Relaxed crystal structures

Be3MoN4 (Pmn21), relaxed in r2SCAN:
{"group": "Pmn2_1", "cell": {"a": 5.909, "b": 5.102, "c": 4.685}, "sites": [["Be", "2a", 0, 0.1818, 0], ["Be", "4b", 0.2486, 0.339, 0.5008], ["Mo", "2a", 0, 0.8349, 0.5061], ["N", "2a", 0, 0.1815, 0.6248], ["N", "2a", 0, 0.8358, 0.1104], ["N", "4b", 0.259, 0.6605, 0.6257]]}

Be3MoN4 (P-43m), relaxed in r2SCAN:
{"group": "P-43m", "cell": {"a": 4.137}, "sites": [["Mo", "1a", 0, 0, 0], ["Be", "3c", 0, 0.5, 0.5], ["N", "4e", 0.2583, 0.2583, 0.2583]]}

Be3CrN4 (P-43m), relaxed in r2SCAN:
{"group": "P-43m", "cell": {"a": 4.024}, "sites": [["Cr", "1a", 0, 0, 0], ["Be", "3c", 0, 0.5, 0.5], ["N", "4e", 0.2484, 0.2484, 0.2484]]}
